Relaxed structures: P63/mmc GaS(0001) on Pnma BaCl2(001)

7 cells of GaS(0001) on 2 of BaCl2(001), with [1-540] along [1-10]; the film is strained by −0.5% and −4.6% in the plane and +1.7% along its normal. The learned potential PET-MAD placed the film on the substrate, for up to three pairs of terminations. DFT then relaxed up to 6 Å on each side of the interface, with the rest of the substrate held and the rest of the film rigid, and the same atoms of each slab alone.

The interface (16 Ba, 32 Cl, 42 Ga and 42 S atoms), relaxed in r2SCAN+rVV10:
132
Lattice="4.7076 7.8231 0 -4.7076 7.8231 0 0 0 53.76" pbc="T T F"
Cl -1.181 7.705 6.654
Cl 3.527 7.705 6.654
Ba -3.536 5.918 7.333
Ba 1.172 5.918 7.333
Cl 1.17 2.825 7.395
Cl 1.17 10.649 7.395
Cl -1.18 4.966 8.962
Cl -1.18 12.789 8.962
Ba -1.19 9.741 9.246
Ba 3.517 9.741 9.246
Cl -3.536 7.586 9.908
Cl 1.172 7.586 9.908
Cl 1.179 3.673 11.344
Cl 1.179 11.496 11.344
Ba -1.177 5.859 11.855
Ba -1.177 13.682 11.855
Cl -1.177 8.948 12.323
Cl 3.531 8.948 12.323
Cl -3.531 6.699 13.627
Cl 1.177 6.699 13.627
Ba 1.177 1.964 14.095
Ba 1.177 9.787 14.095
Cl -1.177 4.143 14.59
Cl -1.177 11.966 14.59
Cl -1.177 8.054 16.072
Cl 3.531 8.054 16.072
Ba -3.531 5.876 16.567
Ba 1.177 5.876 16.567
Cl 1.177 2.787 17.035
Cl 1.177 10.61 17.035
Cl -1.177 5.036 18.338
Cl -1.177 12.859 18.338
Ba -1.177 9.77 18.806
Ba 3.531 9.771 18.806
Cl -3.534 7.585 19.321
Cl 1.173 7.583 19.31
Cl 1.161 3.631 20.711
Cl 1.16 11.47 20.718
Ba -1.192 5.825 21.355
Ba 3.497 5.814 21.367
Cl 3.502 8.843 21.705
Cl -1.183 8.852 21.704
Cl 1.139 6.718 23.244
Ba 1.157 1.928 23.324
Cl -3.551 6.654 23.262
Ba 1.163 9.818 23.34
Cl -1.151 3.851 23.782
Cl -1.237 11.644 23.799
S 1.359 3.635 26.687
S -1.32 5.888 26.669
S 2.048 6.994 26.695
S -4.023 8.126 26.71
S -0.651 9.227 26.704
S 2.686 10.32 26.743
S 0.05 12.591 26.706
Ga -0.635 4.016 27.791
Ga 2.752 5.112 27.794
Ga -3.291 6.234 27.812
Ga 0.05 7.332 27.812
Ga 3.395 8.446 27.85
Ga -2.656 9.597 27.831
Ga 0.695 10.718 27.847
Ga -0.629 3.999 30.24
Ga 2.734 5.114 30.241
Ga -3.314 6.237 30.249
Ga 0.046 7.35 30.25
Ga 3.41 8.465 30.268
Ga -2.642 9.587 30.262
Ga 0.715 10.702 30.268
S 1.367 3.641 31.371
S -1.323 5.876 31.371
S 2.04 6.994 31.371
S -4.013 8.111 31.371
S -0.65 9.229 31.371
S 2.712 10.347 31.371
S 0.022 12.582 31.371
S -0.616 3.994 34.564
S 2.746 5.112 34.564
S -3.306 6.23 34.564
S 0.056 7.347 34.564
S 3.419 8.465 34.564
S -2.634 9.582 34.564
S 0.729 10.7 34.564
Ga 1.379 3.638 35.682
Ga -1.312 5.873 35.682
Ga 2.051 6.99 35.682
Ga -4.002 8.108 35.682
Ga -0.639 9.226 35.682
Ga 2.724 10.343 35.682
Ga 0.033 12.578 35.682
Ga 1.379 3.641 38.119
Ga -1.311 5.876 38.119
Ga 2.052 6.994 38.119
Ga -4.001 8.111 38.119
Ga -0.639 9.229 38.119
Ga 2.724 10.346 38.119
Ga 0.034 12.582 38.119
S -0.615 3.999 39.236
S 2.748 5.116 39.236
S -3.305 6.234 39.236
S 0.058 7.351 39.236
S 3.42 8.469 39.236
S -2.632 9.586 39.236
S 0.73 10.704 39.236
S 1.374 3.642 42.431
S -1.316 5.877 42.431
S 2.046 6.995 42.431
S -4.006 8.113 42.431
S -0.644 9.23 42.431
S 2.719 10.348 42.431
S 0.029 12.583 42.431
Ga -0.624 3.995 43.549
Ga 2.739 5.113 43.549
Ga -3.314 6.231 43.549
Ga 0.049 7.348 43.549
Ga 3.411 8.466 43.549
Ga -2.641 9.583 43.549
Ga 0.721 10.701 43.549
Ga -0.626 4.002 45.992
Ga 2.737 5.12 45.992
Ga -3.316 6.237 45.992
Ga 0.047 7.355 45.992
Ga 3.409 8.473 45.992
Ga -2.643 9.59 45.992
Ga 0.719 10.708 45.992
S 1.369 3.644 47.107
S -1.321 5.879 47.107
S 2.041 6.996 47.107
S -4.011 8.114 47.107
S -0.649 9.231 47.107
S 2.714 10.349 47.107
S 0.024 12.584 47.107

The strained slab of P63/mmc GaS(0001) alone (42 Ga and 42 S atoms), relaxed in r2SCAN+rVV10:
84
Lattice="4.7076 7.8231 0 -4.7076 7.8231 0 0 0 33.6" pbc="T T F"
S 1.353 3.634 6.596
S -1.337 5.869 6.596
S 2.026 6.987 6.596
S -4.027 8.104 6.596
S -0.664 9.222 6.596
S 2.698 10.339 6.596
S 0.008 12.575 6.596
Ga -0.641 3.991 7.715
Ga 2.722 5.109 7.715
Ga -3.331 6.226 7.715
Ga 0.032 7.344 7.715
Ga 3.394 8.461 7.715
Ga -2.658 9.579 7.715
Ga 0.704 10.697 7.715
Ga -0.631 3.989 10.154
Ga 2.732 5.106 10.154
Ga -3.321 6.224 10.154
Ga 0.042 7.342 10.154
Ga 3.404 8.459 10.154
Ga -2.648 9.577 10.154
Ga 0.714 10.694 10.154
S 1.363 3.633 11.267
S -1.327 5.868 11.267
S 2.036 6.986 11.267
S -4.017 8.104 11.267
S -0.655 9.221 11.267
S 2.708 10.339 11.267
S 0.018 12.574 11.267
S -0.621 3.987 14.461
S 2.742 5.104 14.461
S -3.311 6.222 14.461
S 0.052 7.339 14.461
S 3.415 8.457 14.461
S -2.638 9.575 14.461
S 0.724 10.692 14.461
Ga 1.374 3.63 15.578
Ga -1.316 5.865 15.578
Ga 2.047 6.983 15.578
Ga -4.006 8.1 15.578
Ga -0.643 9.218 15.578
Ga 2.719 10.336 15.578
Ga 0.029 12.571 15.578
Ga 1.375 3.633 18.015
Ga -1.315 5.868 18.015
Ga 2.047 6.986 18.015
Ga -4.006 8.103 18.015
Ga -0.643 9.221 18.015
Ga 2.72 10.339 18.015
Ga 0.03 12.574 18.015
S -0.619 3.991 19.133
S 2.743 5.109 19.133
S -3.309 6.226 19.133
S 0.053 7.344 19.133
S 3.416 8.461 19.133
S -2.637 9.579 19.133
S 0.726 10.696 19.133
S 1.369 3.635 22.328
S -1.321 5.87 22.328
S 2.042 6.987 22.328
S -4.011 8.105 22.328
S -0.648 9.223 22.328
S 2.715 10.34 22.328
S 0.024 12.575 22.328
Ga -0.628 3.988 23.445
Ga 2.735 5.105 23.445
Ga -3.318 6.223 23.445
Ga 0.044 7.34 23.445
Ga 3.407 8.458 23.445
Ga -2.646 9.576 23.445
Ga 0.717 10.693 23.445
Ga -0.63 3.995 25.888
Ga 2.732 5.112 25.888
Ga -3.32 6.23 25.888
Ga 0.042 7.347 25.888
Ga 3.405 8.465 25.888
Ga -2.648 9.582 25.888
Ga 0.715 10.7 25.888
S 1.365 3.636 27.003
S -1.326 5.871 27.003
S 2.037 6.989 27.003
S -4.016 8.106 27.003
S -0.653 9.224 27.003
S 2.71 10.341 27.003
S 0.019 12.577 27.003
